Relaxed structures from a DFT study of H at the coincidence interface of Al(111) with Al2-terminated α-Al2O3(0001)

They can include metastable forms and reference structures, such as a clean host or a free molecule. Learned potentials proposed many of the starting structures, and made any amorphous part.

A slab (Al111HO48), relaxed in r2SCAN with the first 32 atoms held:
160
Lattice="8.4746 4.8928 0 -8.4746 4.8928 0 0 0 36.12" pbc="T T F"
O -1.29 0.753 14.397
O -5.527 3.199 14.397
O -2.948 3.176 14.397
O 2.947 3.199 14.397
O -0.02 3.4 14.397
O -7.185 5.623 14.397
O -1.29 5.645 14.397
O 1.29 5.623 14.397
O -4.257 5.846 14.397
O 4.218 5.846 14.397
O -2.948 8.069 14.397
O -0.02 8.293 14.397
Al 1.406 2.443 15.181
Al -2.832 4.889 15.181
Al 5.643 4.889 15.181
Al 1.406 7.336 15.181
Al 4.231 2.443 15.699
Al -0.007 4.889 15.699
Al 8.468 4.889 15.699
Al 4.231 7.336 15.699
Al 1.406 2.443 17.78
Al -2.832 4.889 17.78
Al 5.643 4.889 17.78
Al 1.406 7.336 17.78
Al -1.419 2.443 18.053
Al -5.656 4.889 18.053
Al 2.818 4.889 18.053
Al -1.419 7.336 18.053
Al 4.231 2.443 18.189
Al -0.007 4.889 18.189
Al 8.468 4.889 18.189
Al 4.231 7.336 18.189
Al 4.212 2.453 6.5
Al -0.025 4.9 6.501
Al 8.45 4.899 6.501
Al 4.211 7.346 6.501
Al -1.423 2.44 7.135
Al -5.661 4.886 7.134
Al 2.814 4.886 7.134
Al -1.424 7.333 7.134
O 0.004 1.503 7.985
O 2.919 1.702 7.978
O -4.233 3.949 7.985
O 4.242 3.949 7.984
O -1.319 4.149 7.979
O 1.289 4.127 7.982
O 7.156 4.148 7.978
O 0.005 6.396 7.985
O -2.948 6.573 7.983
O 2.918 6.595 7.979
O 5.527 6.573 7.982
O 1.289 9.02 7.983
Al 1.405 2.444 8.763
Al -2.833 4.891 8.763
Al 5.642 4.891 8.762
Al 1.404 7.337 8.763
Al 4.231 2.443 9.245
Al -0.006 4.89 9.245
Al 8.469 4.89 9.245
Al 4.231 7.336 9.245
O 1.402 0.949 10.121
O 0.113 3.195 10.12
O 2.702 3.186 10.12
O -2.835 3.395 10.12
O 5.639 3.395 10.12
O -4.125 5.641 10.12
O -1.535 5.633 10.12
O 4.35 5.641 10.12
O 6.939 5.633 10.12
O 1.402 5.841 10.121
O 0.112 8.088 10.12
O 2.702 8.079 10.12
Al -1.419 2.443 10.891
Al -5.656 4.889 10.891
Al 2.818 4.889 10.891
Al -1.419 7.336 10.891
Al 1.406 2.443 11.406
Al -2.831 4.889 11.406
Al 5.643 4.889 11.405
Al 1.406 7.336 11.406
O -2.709 1.692 12.261
O -0.124 1.701 12.261
O -1.424 3.935 12.261
O -6.946 4.139 12.261
O -4.361 4.148 12.261
O 1.528 4.138 12.261
O 4.113 4.148 12.261
O -5.662 6.382 12.261
O 2.813 6.381 12.261
O -2.709 6.585 12.261
O -0.124 6.594 12.261
O -1.425 8.828 12.261
Al 4.23 2.443 13.021
Al -0.006 4.889 13.021
Al 8.468 4.89 13.021
Al 4.23 7.336 13.021
Al -1.419 2.443 13.551
Al -5.657 4.889 13.551
Al 2.818 4.889 13.551
Al -1.419 7.336 13.55
Al 2.792 1.619 20.371
Al 0.004 1.651 20.377
Al -4.233 4.102 20.376
Al -1.445 4.07 20.375
Al 1.425 4.058 20.379
Al 4.242 4.1 20.372
Al 7.029 4.069 20.371
Al -2.812 6.5 20.379
Al 0.005 6.547 20.374
Al 2.794 6.517 20.376
Al 5.66 6.5 20.38
Al 1.425 8.947 20.374
Al -2.836 3.247 22.693
Al -5.652 3.263 22.703
Al -0.016 3.256 22.701
Al 2.822 3.261 22.698
Al -7.066 5.691 22.697
Al -4.254 5.707 22.694
Al -1.418 5.712 22.703
Al 1.398 5.689 22.695
Al 4.224 5.704 22.702
Al 7.06 5.704 22.695
Al -2.833 8.145 22.696
Al -0.016 8.152 22.694
Al -1.422 2.435 25.008
Al 1.408 2.43 25.023
Al 4.228 2.444 25.023
Al -5.645 4.88 25.027
Al -2.835 4.887 25.024
Al -0.016 4.883 25.038
Al 2.812 4.889 25.018
Al 5.644 4.9 25.039
Al -1.426 7.338 25.006
Al 1.407 7.327 25.032
Al 4.229 7.331 25.035
Al -0.007 9.772 25.022
Al -0.02 1.626 27.319
Al 1.396 4.055 27.332
Al 4.213 4.053 27.323
Al 7.042 4.069 27.33
Al -5.661 6.5 27.332
Al -2.834 6.511 27.319
Al -0.035 6.515 27.334
Al 1.384 8.963 27.322
Al -2.843 1.643 27.376
Al -1.455 4.048 27.358
Al -4.24 4.054 27.374
Al 2.821 6.514 27.374
Al -0.029 3.243 29.641
Al -4.255 5.712 29.646
Al 1.371 5.684 29.636
Al 7.053 5.671 29.646
Al 1.383 0.816 29.671
Al 2.811 3.257 29.679
Al -1.448 5.673 29.656
Al 4.245 5.684 29.673
Al -2.842 8.129 29.671
Al -0.005 8.134 29.677
Al 2.803 8.16 29.671
H 3.985 7.194 30.584

A slab (Al112HO48), relaxed in r2SCAN with the first 32 atoms held:
161
Lattice="8.4746 4.8928 0 -8.4746 4.8928 0 0 0 36.12" pbc="T T F"
O -1.29 0.753 14.397
O -5.527 3.199 14.397
O -2.948 3.176 14.397
O 2.947 3.199 14.397
O -0.02 3.4 14.397
O -7.185 5.623 14.397
O -1.29 5.645 14.397
O 1.29 5.623 14.397
O -4.257 5.846 14.397
O 4.218 5.846 14.397
O -2.948 8.069 14.397
O -0.02 8.293 14.397
Al 1.406 2.443 15.181
Al -2.832 4.889 15.181
Al 5.643 4.889 15.181
Al 1.406 7.336 15.181
Al 4.231 2.443 15.699
Al -0.007 4.889 15.699
Al 8.468 4.889 15.699
Al 4.231 7.336 15.699
Al 1.406 2.443 17.78
Al -2.832 4.889 17.78
Al 5.643 4.889 17.78
Al 1.406 7.336 17.78
Al -1.419 2.443 18.053
Al -5.656 4.889 18.053
Al 2.818 4.889 18.053
Al -1.419 7.336 18.053
Al 4.231 2.443 18.189
Al -0.007 4.889 18.189
Al 8.468 4.889 18.189
Al 4.231 7.336 18.189
Al 4.214 2.449 6.507
Al -0.026 4.895 6.494
Al 8.45 4.897 6.501
Al 4.209 7.344 6.498
Al -1.424 2.439 7.134
Al -5.66 4.885 7.134
Al 2.813 4.886 7.135
Al -1.421 7.331 7.134
O 0.004 1.502 7.985
O 2.919 1.702 7.979
O -4.234 3.949 7.986
O 4.24 3.949 7.985
O -1.32 4.148 7.979
O 1.289 4.126 7.982
O 7.156 4.148 7.978
O 0.003 6.397 7.987
O -2.95 6.573 7.981
O 2.918 6.594 7.979
O 5.526 6.573 7.982
O 1.289 9.02 7.983
Al 1.404 2.444 8.762
Al -2.833 4.891 8.763
Al 5.642 4.891 8.762
Al 1.404 7.337 8.763
Al 4.231 2.443 9.247
Al -0.007 4.89 9.243
Al 8.469 4.89 9.245
Al 4.231 7.336 9.244
O 1.402 0.948 10.121
O 0.113 3.195 10.12
O 2.702 3.186 10.121
O -2.836 3.395 10.121
O 5.639 3.394 10.121
O -4.125 5.641 10.121
O -1.536 5.633 10.12
O 4.35 5.641 10.12
O 6.939 5.633 10.12
O 1.401 5.841 10.121
O 0.113 8.088 10.121
O 2.702 8.079 10.121
Al -1.419 2.443 10.89
Al -5.657 4.889 10.89
Al 2.818 4.89 10.89
Al -1.419 7.336 10.89
Al 1.406 2.443 11.406
Al -2.832 4.889 11.406
Al 5.643 4.889 11.406
Al 1.406 7.336 11.406
O -2.709 1.692 12.26
O -0.124 1.702 12.26
O -1.425 3.935 12.261
O -6.946 4.138 12.261
O -4.362 4.148 12.261
O 1.528 4.139 12.261
O 4.113 4.148 12.261
O -5.662 6.382 12.261
O 2.813 6.382 12.261
O -2.709 6.585 12.261
O -0.124 6.594 12.261
O -1.425 8.828 12.261
Al 4.23 2.443 13.021
Al -0.007 4.889 13.022
Al 8.468 4.89 13.021
Al 4.231 7.336 13.021
Al -1.419 2.443 13.551
Al -5.657 4.889 13.551
Al 2.818 4.89 13.551
Al -1.419 7.335 13.551
Al 2.793 1.625 20.377
Al 0.005 1.654 20.375
Al -4.231 4.099 20.377
Al -1.446 4.069 20.375
Al 1.423 4.054 20.378
Al 4.244 4.098 20.377
Al 7.03 4.072 20.376
Al -2.813 6.5 20.379
Al 0.006 6.545 20.377
Al 2.793 6.517 20.376
Al 5.663 6.5 20.378
Al 1.424 8.949 20.38
Al -1.416 0.817 22.701
Al -2.832 3.247 22.699
Al -0.019 3.257 22.698
Al 2.818 3.259 22.702
Al -7.071 5.694 22.698
Al -4.252 5.704 22.699
Al -1.418 5.707 22.699
Al 1.401 5.692 22.699
Al 4.221 5.704 22.696
Al -2.835 8.142 22.701
Al -0.018 8.152 22.699
Al 2.822 8.153 22.703
Al -1.422 2.439 25.042
Al 1.4 2.436 25.035
Al -5.665 4.888 25.019
Al -2.832 4.883 25.035
Al -0.014 4.885 25.029
Al 2.818 4.889 25.018
Al 5.637 4.887 25.033
Al 8.464 4.888 25.029
Al -4.248 7.331 25.026
Al -1.422 7.327 25.019
Al 1.403 7.331 25.032
Al 4.227 7.328 25.027
Al 2.809 1.628 27.343
Al -4.269 4.078 27.329
Al 1.421 4.082 27.332
Al 4.232 4.07 27.342
Al -2.836 6.508 27.343
Al -0.011 6.505 27.343
Al 2.821 6.519 27.343
Al -1.423 8.937 27.329
Al 1.394 8.966 27.344
Al -0.024 1.627 27.373
Al -1.421 4.054 27.374
Al 5.649 6.523 27.375
Al 1.39 0.812 29.684
Al -2.9 3.289 29.68
Al 0.05 3.286 29.679
Al 2.831 3.26 29.689
Al 7.051 5.625 29.681
Al -4.266 5.71 29.682
Al -1.426 5.686 29.686
Al 1.417 5.71 29.688
Al 4.233 5.701 29.677
Al -2.84 8.125 29.687
Al -0.01 8.122 29.683
Al 2.793 8.152 29.688
H -1.439 2.424 30.547
